Relaxed structures: R-3m AgInO2(01-12) on Fd-3m Si(111)

4 cells of AgInO2(01-12) on 7 of Si(111), with [2-1-10] along [1-21]; the film is strained by +2.1% and +1.5% in the plane and −1.9% along its normal. The learned potential PET-MAD placed the film on the substrate, for up to three pairs of terminations. DFT then relaxed up to 6 Å on each side of the interface, with the rest of the substrate held and the rest of the film rigid, and the same atoms of each slab alone.

The interface (36 Ag, 7 H, 36 In, 72 O and 112 Si atoms), relaxed in r2SCAN+rVV10:
263
Lattice="0 6.6516 0 -13.441 -3.3258 0 0 0 64" pbc="T T F"
H -13.43 -3.32 7.674
H -11.509 0.006 7.674
H -7.669 0.006 7.674
H -3.829 0.006 7.674
H -9.589 3.332 7.674
H -5.749 3.332 7.674
H -1.909 3.332 7.674
Si -13.432 -3.322 9.168
Si -11.512 0.004 9.168
Si -7.672 0.004 9.168
Si -3.832 0.004 9.168
Si -9.592 3.33 9.168
Si -5.752 3.33 9.168
Si -1.911 3.33 9.168
Si -11.513 -2.215 9.924
Si -13.433 1.111 9.924
Si -9.593 1.111 9.924
Si -5.753 1.111 9.924
Si -1.913 1.111 9.924
Si -7.673 4.437 9.924
Si -3.833 4.437 9.924
Si -11.512 -2.214 12.273
Si -13.432 1.112 12.273
Si -9.591 1.112 12.273
Si -5.751 1.112 12.273
Si -1.911 1.112 12.273
Si -7.671 4.438 12.273
Si -3.831 4.438 12.273
Si -13.431 -1.106 13.052
Si -9.591 -1.106 13.052
Si -5.751 -1.106 13.052
Si -11.511 2.22 13.052
Si -7.671 2.22 13.052
Si -3.831 2.22 13.052
Si -1.911 5.546 13.052
Si -9.601 -1.109 15.399
Si -5.76 -1.109 15.399
Si -11.521 2.217 15.399
Si -7.681 2.217 15.399
Si -3.84 2.217 15.399
Si 0 2.217 15.399
Si -1.92 5.543 15.399
Si -11.521 0 16.183
Si -7.681 0 16.183
Si -3.84 0 16.183
Si 0 0 16.183
Si -9.601 3.326 16.183
Si -5.76 3.326 16.183
Si -1.92 3.326 16.183
Si -11.521 0 18.535
Si -7.681 0 18.535
Si -3.84 0 18.535
Si 0 0 18.535
Si -9.601 3.326 18.535
Si -5.76 3.326 18.535
Si -1.92 3.326 18.535
Si -11.521 -2.217 19.319
Si -9.601 1.109 19.319
Si -5.76 1.109 19.319
Si -1.92 1.109 19.319
Si -7.681 4.434 19.319
Si -3.84 4.434 19.319
Si 0 4.434 19.319
Si -11.521 -2.217 21.67
Si -9.601 1.109 21.67
Si -5.76 1.109 21.67
Si -1.92 1.109 21.67
Si -7.681 4.434 21.67
Si -3.84 4.434 21.67
Si 0 4.434 21.67
Si -9.601 -1.109 22.454
Si -5.76 -1.109 22.454
Si -11.521 2.217 22.454
Si -7.681 2.217 22.454
Si -3.84 2.217 22.454
Si 0 2.217 22.454
Si -1.92 5.543 22.454
Si -9.601 -1.109 24.806
Si -5.76 -1.109 24.806
Si -11.521 2.217 24.806
Si -7.681 2.217 24.806
Si -3.84 2.217 24.806
Si 0 2.217 24.806
Si -1.92 5.543 24.806
Si -11.521 0 25.59
Si -7.681 0 25.59
Si -3.84 0 25.59
Si 0 0 25.59
Si -9.601 3.326 25.59
Si -5.76 3.326 25.59
Si -1.92 3.326 25.59
Si -11.547 -0.024 27.942
Si -7.636 0.008 27.943
Si -5.765 3.312 27.942
Si -1.925 3.341 27.949
Si -9.611 3.357 27.928
Si -3.878 0.038 27.955
Si -13.426 3.32 27.958
Si -9.599 1.113 28.561
Si -1.918 1.108 28.686
Si -7.673 4.433 28.702
Si -3.863 4.466 28.687
Si -11.521 -2.223 28.813
Si -0.003 4.428 28.768
Si -5.774 1.145 28.878
Si -9.651 1.135 30.844
Si -1.912 1.1 31.019
Si -7.636 4.427 31.043
Si -3.902 4.504 31.022
Si -11.492 -2.252 31.231
Si -13.439 1.065 31.152
Si -5.815 1.146 31.325
Si -9.506 -1.011 31.724
Si -3.771 2.317 31.836
Si -1.938 5.538 31.828
Si -11.479 2.112 31.924
Si -0.037 2.169 31.945
Si -7.893 2.252 31.914
Si -5.804 -1.119 32.013
O -9.284 -0.693 33.368
O -3.32 2.617 33.415
O -8.478 2.337 33.497
O -2.016 5.576 33.507
In -10.335 1.306 34.25
Ag -6.451 -0.916 34.408
Ag -0.029 2.327 34.46
In -3.618 4.558 34.492
In -10.207 -1.992 34.62
In -2.54 1.088 34.662
Ag -6.812 2.82 34.669
Ag -0.126 6.235 34.852
O -4.225 -0.125 35.05
O -11.433 -0.333 35.133
O -11.336 3.044 35.133
O -4.993 3.323 35.388
O -9.516 1.326 36.402
O -2.754 4.626 36.535
O -9.443 -1.964 36.586
O -2.718 1.449 36.78
Ag -7.488 1.285 37.107
Ag -7.404 4.753 37.124
In -10.796 -0.269 37.202
In -4.063 -0.271 37.189
In -10.752 2.987 37.217
In -4.148 3.033 37.242
Ag -0.752 4.628 37.169
Ag -0.676 1.424 37.303
O -12.067 -1.965 37.739
O -12.149 1.374 37.737
O -5.464 1.341 37.753
O -5.423 4.787 37.783
O -10.369 -0.272 39.317
O -3.648 -0.272 39.317
O -10.369 3.054 39.317
O -3.648 3.054 39.317
In -11.689 -1.954 39.868
Ag -8.329 -0.299 39.866
Ag -1.608 -0.299 39.866
In -11.689 1.372 39.868
In -4.968 1.372 39.868
Ag -8.329 3.027 39.866
Ag -1.608 3.027 39.866
In -4.968 4.698 39.868
O -13.01 -0.31 40.42
O -6.289 -0.31 40.42
O -13.01 3.015 40.42
O -6.289 3.015 40.42
O -11.201 -1.935 41.983
O -11.201 1.391 41.983
O -4.48 1.391 41.983
O -4.48 4.717 41.983
Ag -9.161 -1.962 42.532
In -12.521 -0.291 42.534
In -5.8 -0.291 42.534
Ag -9.161 1.364 42.532
Ag -2.44 1.364 42.532
In -12.521 3.035 42.534
In -5.8 3.035 42.534
Ag -2.44 4.69 42.532
O -7.121 1.353 43.086
O -0.401 1.353 43.086
O -7.121 4.678 43.086
O -0.401 4.678 43.086
O -12.033 -0.272 44.649
O -5.313 -0.272 44.649
O -12.033 3.054 44.649
O -5.313 3.054 44.649
In -13.353 -1.954 45.2
Ag -9.993 -0.299 45.198
Ag -3.272 -0.299 45.198
In -13.353 1.372 45.2
In -6.633 1.372 45.2
Ag -9.993 3.027 45.198
Ag -3.272 3.027 45.198
In -6.633 4.698 45.2
O -7.954 -0.31 45.752
O -7.954 3.015 45.752
O -1.233 3.015 45.752
O -1.233 6.341 45.752
O -12.865 -1.935 47.315
O -12.865 1.391 47.315
O -6.145 1.391 47.315
O -6.145 4.717 47.315
Ag -10.825 -1.962 47.864
In -7.465 -0.291 47.866
Ag -10.825 1.364 47.864
Ag -4.105 1.364 47.864
In -7.465 3.035 47.866
In -0.744 3.035 47.866
Ag -4.105 4.69 47.864
In -0.744 6.361 47.866
O -8.786 -1.973 48.418
O -8.786 1.353 48.418
O -2.065 1.353 48.418
O -2.065 4.678 48.418
O -6.977 -0.272 49.981
O -6.977 3.054 49.981
O -0.257 3.054 49.981
O -0.257 6.38 49.981
In -8.297 -1.954 50.532
Ag -11.658 -0.299 50.53
Ag -4.937 -0.299 50.53
In -8.297 1.372 50.532
In -1.577 1.372 50.532
Ag -11.658 3.027 50.53
Ag -4.937 3.027 50.53
In -1.577 4.698 50.532
O -9.618 -0.31 51.084
O -2.897 -0.31 51.084
O -9.618 3.015 51.084
O -2.897 3.015 51.084
O -7.874 1.362 52.663
O -1.154 1.362 52.663
O -7.874 4.688 52.663
O -1.154 4.688 52.663
Ag -12.56 -1.97 53.114
Ag -12.56 1.356 53.114
Ag -5.839 1.356 53.114
Ag -5.839 4.681 53.114
In -9.187 -0.301 53.205
In -2.466 -0.301 53.205
In -9.187 3.025 53.205
In -2.466 3.025 53.205
O -10.534 -1.966 53.623
O -10.534 1.359 53.623
O -3.813 1.359 53.623
O -3.813 4.685 53.623
O -8.892 -0.303 55.384
O -2.171 -0.303 55.384
O -8.892 3.023 55.384
O -2.171 3.023 55.384
Ag -6.785 -0.303 55.712
Ag -6.785 3.023 55.712
Ag -0.065 3.023 55.712
Ag -0.065 6.349 55.712
In -10.345 -1.964 55.76
In -10.345 1.362 55.76
In -3.624 1.362 55.76
In -3.624 4.688 55.76
O -11.494 -0.302 56.315
O -4.773 -0.302 56.315
O -11.494 3.024 56.315
O -4.773 3.024 56.315

The strained slab of R-3m AgInO2(01-12) alone (36 Ag, 36 In and 72 O atoms), relaxed in r2SCAN+rVV10:
144
Lattice="0 6.6516 0 -13.441 -3.3258 0 0 0 35.84" pbc="T T F"
O -8.487 -0.245 6.816
O -1.766 -0.245 6.816
O -8.487 3.081 6.816
O -1.766 3.081 6.816
In -9.639 -1.908 7.358
Ag -13.197 -0.245 7.416
Ag -6.476 -0.245 7.416
In -9.639 1.418 7.358
In -2.918 1.418 7.358
Ag -13.197 3.081 7.416
Ag -6.476 3.081 7.416
In -2.918 4.744 7.358
O -11.093 -0.245 7.731
O -4.372 -0.245 7.731
O -11.093 3.081 7.731
O -4.372 3.081 7.731
O -9.45 -1.908 9.487
O -9.45 1.418 9.487
O -2.729 1.418 9.487
O -2.729 4.744 9.487
In -10.796 -0.246 9.913
In -4.075 -0.246 9.913
In -10.796 3.08 9.913
In -4.075 3.08 9.913
Ag -7.427 1.417 10.001
Ag -0.706 1.417 10.001
Ag -7.427 4.743 10.001
Ag -0.706 4.743 10.001
O -12.113 -1.909 10.448
O -12.113 1.417 10.448
O -5.392 1.416 10.448
O -5.392 4.742 10.448
O -10.375 -0.236 12.034
O -3.655 -0.236 12.034
O -10.375 3.09 12.034
O -3.655 3.09 12.034
In -11.695 -1.918 12.585
Ag -8.335 -0.263 12.583
Ag -1.615 -0.263 12.583
In -11.695 1.408 12.585
In -4.975 1.408 12.585
Ag -8.335 3.063 12.583
Ag -1.615 3.063 12.583
In -4.975 4.733 12.585
O -13.016 -0.275 13.137
O -6.296 -0.275 13.137
O -13.016 3.051 13.137
O -6.296 3.051 13.137
O -11.207 -1.899 14.7
O -11.207 1.427 14.7
O -4.487 1.427 14.7
O -4.487 4.753 14.7
Ag -9.167 -1.926 15.249
Ag -9.167 1.4 15.249
Ag -2.447 1.4 15.249
Ag -2.447 4.726 15.249
In -12.527 -0.255 15.251
In -5.807 -0.255 15.251
In -12.527 3.071 15.251
In -5.807 3.071 15.251
O -7.128 1.388 15.803
O -0.407 1.388 15.803
O -7.128 4.714 15.803
O -0.407 4.714 15.803
O -12.04 -0.236 17.366
O -5.319 -0.236 17.366
O -12.04 3.09 17.366
O -5.319 3.09 17.366
In -13.36 -1.918 17.917
Ag -10 -0.263 17.915
Ag -3.279 -0.263 17.915
In -13.36 1.408 17.917
In -6.639 1.408 17.917
Ag -10 3.063 17.915
Ag -3.279 3.063 17.915
In -6.639 4.733 17.917
O -7.96 -0.275 18.469
O -1.24 -0.275 18.469
O -7.96 3.051 18.469
O -1.24 3.051 18.469
O -12.872 -1.899 20.032
O -12.872 1.427 20.032
O -6.151 1.427 20.032
O -6.151 4.753 20.032
Ag -10.832 -1.926 20.581
In -7.471 -0.255 20.583
Ag -10.832 1.4 20.581
Ag -4.111 1.4 20.581
In -7.471 3.07 20.583
In -0.751 3.071 20.583
Ag -4.111 4.726 20.581
In -0.751 6.396 20.583
O -8.792 -1.938 21.135
O -8.792 1.388 21.135
O -2.072 1.388 21.135
O -2.072 4.714 21.135
O -6.984 -0.236 22.698
O -6.984 3.09 22.698
O -0.263 3.09 22.698
O -0.263 6.416 22.698
In -8.304 -1.918 23.249
Ag -11.664 -0.263 23.247
Ag -4.944 -0.263 23.247
In -8.304 1.408 23.249
In -1.583 1.408 23.249
Ag -11.664 3.063 23.247
Ag -4.944 3.063 23.247
In -1.583 4.733 23.249
O -9.625 -0.275 23.801
O -2.904 -0.275 23.801
O -9.625 3.051 23.801
O -2.904 3.051 23.801
O -7.881 -1.928 25.38
O -7.881 1.398 25.38
O -1.16 1.398 25.38
O -1.16 4.724 25.38
Ag -12.566 -1.934 25.832
Ag -12.566 1.392 25.832
Ag -5.846 1.391 25.832
Ag -5.846 4.717 25.832
In -9.194 -0.265 25.922
In -2.473 -0.265 25.922
In -9.194 3.06 25.922
In -2.473 3.06 25.922
O -10.54 -1.931 26.34
O -10.54 1.395 26.34
O -3.82 1.395 26.34
O -3.82 4.721 26.34
O -8.898 -0.267 28.101
O -2.178 -0.267 28.101
O -8.898 3.058 28.101
O -2.178 3.058 28.101
Ag -6.792 -0.267 28.429
Ag -6.792 3.059 28.429
Ag -0.071 3.059 28.429
Ag -0.071 6.385 28.429
In -10.351 -1.928 28.477
In -10.351 1.398 28.477
In -3.631 1.398 28.477
In -3.631 4.724 28.477
O -11.5 -0.266 29.032
O -4.78 -0.266 29.032
O -11.5 3.06 29.032
O -4.78 3.06 29.032
